Relaxed surfaces of Ca2AuGa5 (Amm2)

Miller indices refer to the conventional cell with roughly a = 4.2 Å, b = 4.2 Å, c = 18.7 Å. A slab's termination, or an adsorbate's site, needn't be the most stable one. Unless it was free, the lattice is the bulk crystal's, which may come from another functional.

A (113) slab (3 Au, 6 Ca and 15 Ga atoms), relaxed in RPBE with the first 8 atoms held:
24
Lattice="6.0784 0 0 -1.6609 10.6741 0 0 0 21.869" pbc="T T F"
Ga 4.323 9.081 10.257
Ga 4.417 2.503 10.511
Ca 1.284 10.119 10.747
Ga 2.851 6.948 10.93
Ga -0.188 6.998 10.953
Ca 1.378 3.781 11.114
Ga -0.094 0.723 11.35
Au 4.417 4.835 11.612
Ga 1.236 10.217 7.495
Ga 0.98 3.744 7.897
Ga -0.412 8.243 8.008
Ga 2.913 8.221 7.996
Ca 5.901 0.689 8.077
Ca 4.235 5.119 8.438
Ga 2.829 2.007 8.455
Au 1.246 6.206 8.769
Ga 1.464 7.772 13.189
Ga 1.523 1.164 13.384
Ca 4.554 8.82 13.433
Ca 4.576 2.569 13.771
Ga -0.175 5.746 13.808
Ga 3.095 5.774 13.904
Ga 1.839 10.287 13.929
Au 1.506 3.661 14.094

A (113) slab (3 Au, 6 Ca and 15 Ga atoms), relaxed in RPBE with the first 13 atoms held:
24
Lattice="6.0784 0 0 -1.6609 10.6741 0 0 0 21.869" pbc="T T F"
Ga 1.236 10.217 6.245
Ga 0.98 3.744 6.647
Ga 2.913 8.221 6.746
Ca 5.901 0.689 6.827
Ga -0.412 8.243 6.758
Ga 2.829 2.007 7.205
Ca 4.235 5.119 7.188
Au 1.246 6.206 7.519
Ga 4.323 9.081 9.007
Ga 4.417 2.503 9.261
Ca 1.284 10.119 9.497
Ga 2.851 6.948 9.68
Ga -0.188 6.998 9.703
Ca 1.405 3.875 9.858
Au 4.474 4.857 10.291
Ga 5.803 0.617 10.423
Ga 1.531 7.784 11.946
Ga 1.634 1.205 12.127
Ca 4.636 8.756 12.214
Ca 4.605 2.665 12.56
Ga -0.123 5.762 12.56
Ga 3.16 5.784 12.622
Ga 1.978 10.327 12.631
Au 1.548 3.691 12.835

A (113) slab (3 Au, 6 Ca and 15 Ga atoms), relaxed in RPBE with the first 13 atoms held:
24
Lattice="6.0784 0 0 -1.6609 10.6741 0 0 0 21.869" pbc="T T F"
Au 1.506 3.661 6.525
Ga 3.095 5.774 6.715
Ga 1.839 10.287 6.69
Ca 4.576 2.569 6.848
Ga -0.175 5.746 6.811
Ga 1.523 1.164 7.235
Ca 4.554 8.82 7.186
Ga 1.464 7.772 7.43
Au 4.417 4.835 9.007
Ga -0.094 0.723 9.269
Ca 1.378 3.781 9.505
Ga 2.851 6.948 9.689
Ga -0.188 6.998 9.666
Ca 1.264 10.093 9.871
Ga 4.472 2.539 10.3
Ga 4.336 9.05 10.362
Au 1.214 6.197 11.865
Ga 2.759 1.966 12.195
Ca 4.193 5.146 12.199
Ca 5.876 0.63 12.569
Ga -0.435 8.22 12.644
Ga 2.89 8.207 12.612
Ga 0.905 3.715 12.684
Ga 1.213 10.19 13.144

A (113) slab with H added as an adsorbate (3 Au, 6 Ca, 15 Ga and 1 H atoms), relaxed in RPBE with the first 13 atoms held:
25
Lattice="6.0784 0 0 -1.6609 10.6741 0 0 0 21.869" pbc="T T F"
Au 1.506 3.661 6.525
Ga 3.095 5.774 6.715
Ga 1.839 10.287 6.69
Ca 4.576 2.569 6.848
Ga -0.175 5.746 6.811
Ga 1.523 1.164 7.235
Ca 4.554 8.82 7.186
Ga 1.464 7.772 7.43
Au 4.417 4.835 9.007
Ga -0.094 0.723 9.269
Ca 1.378 3.781 9.505
Ga 2.851 6.948 9.689
Ga -0.188 6.998 9.666
Ca 1.256 10.042 9.887
Ga 4.343 2.462 10.14
Ga 4.341 9.058 10.338
Au 1.271 6.155 11.822
Ga 2.854 1.847 12.191
Ca 4.332 5.025 12.217
Ga 2.945 8.16 12.548
Ca 5.907 0.695 12.567
Ga -0.403 8.178 12.59
Ga 1.25 3.724 12.692
Ga 1.262 10.11 13.203
H -0.134 3.24 13.519

A (113) slab with H added as an adsorbate (3 Au, 6 Ca, 15 Ga and 1 H atoms), relaxed in RPBE with the first 13 atoms held:
25
Lattice="6.0784 0 0 -1.6609 10.6741 0 0 0 21.869" pbc="T T F"
Ga 1.236 10.217 6.245
Ga 0.98 3.744 6.647
Ga 2.913 8.221 6.746
Ca 5.901 0.689 6.827
Ga -0.412 8.243 6.758
Ga 2.829 2.007 7.205
Ca 4.235 5.119 7.188
Au 1.246 6.206 7.519
Ga 4.323 9.081 9.007
Ga 4.417 2.503 9.261
Ca 1.284 10.119 9.497
Ga 2.851 6.948 9.68
Ga -0.188 6.998 9.703
Ca 1.394 3.847 9.879
Au 4.46 4.855 10.281
Ga 5.754 0.58 10.473
Ga 1.447 7.704 11.874
Ga 1.47 1.209 12.289
Ca 4.508 8.743 12.293
Ga 1.827 10.272 12.42
Ca 4.543 2.691 12.552
Ga -0.208 5.747 12.581
Ga 3.115 5.766 12.616
Au 1.494 3.709 12.882
H 2.877 10.243 13.698

A (113) slab with H added as an adsorbate (3 Au, 6 Ca, 15 Ga and 1 H atoms), relaxed in RPBE with the first 13 atoms held:
25
Lattice="6.0784 0 0 -1.6609 10.6741 0 0 0 21.869" pbc="T T F"
Ga 1.236 10.217 6.245
Ga 0.98 3.744 6.647
Ga 2.913 8.221 6.746
Ca 5.901 0.689 6.827
Ga -0.412 8.243 6.758
Ga 2.829 2.007 7.205
Ca 4.235 5.119 7.188
Au 1.246 6.206 7.519
Ga 4.323 9.081 9.007
Ga 4.417 2.503 9.261
Ca 1.284 10.119 9.497
Ga 2.851 6.948 9.68
Ga -0.188 6.998 9.703
Ca 1.399 3.8 9.885
Au 4.471 4.85 10.292
Ga 5.799 0.636 10.4
Ga 1.607 7.848 11.957
Ca -1.34 8.881 12.32
Ga 1.546 1.168 12.379
Ga 2.048 10.392 12.438
Ga -0.099 5.832 12.532
Ca 4.57 2.708 12.562
Ga 3.174 5.815 12.573
Au 1.517 3.736 12.837
H 0.738 0.221 13.517

A (113) slab (3 Au, 6 Ca and 15 Ga atoms), relaxed in RPBE with the first 13 atoms held:
24
Lattice="6.0784 0 0 -1.6609 10.6741 0 0 0 21.869" pbc="T T F"
Au 1.506 3.661 6.525
Ga 3.095 5.774 6.715
Ga 1.839 10.287 6.69
Ca 4.576 2.569 6.848
Ga -0.175 5.746 6.811
Ga 1.523 1.164 7.235
Ca 4.554 8.82 7.186
Ga 1.464 7.772 7.43
Au 4.417 4.835 9.007
Ga -0.094 0.723 9.269
Ca 1.378 3.781 9.505
Ga 2.851 6.948 9.689
Ga -0.188 6.998 9.666
Ca 1.274 10.078 9.872
Ga 4.338 9.041 10.347
Ga 4.534 2.565 10.356
Au 1.185 6.169 11.847
Ga 2.713 1.929 12.144
Ca 4.16 5.141 12.201
Ca 5.862 0.591 12.573
Ga 0.85 3.672 12.631
Ga -0.445 8.205 12.623
Ga 2.866 8.185 12.591
Ga 1.195 10.176 13.16
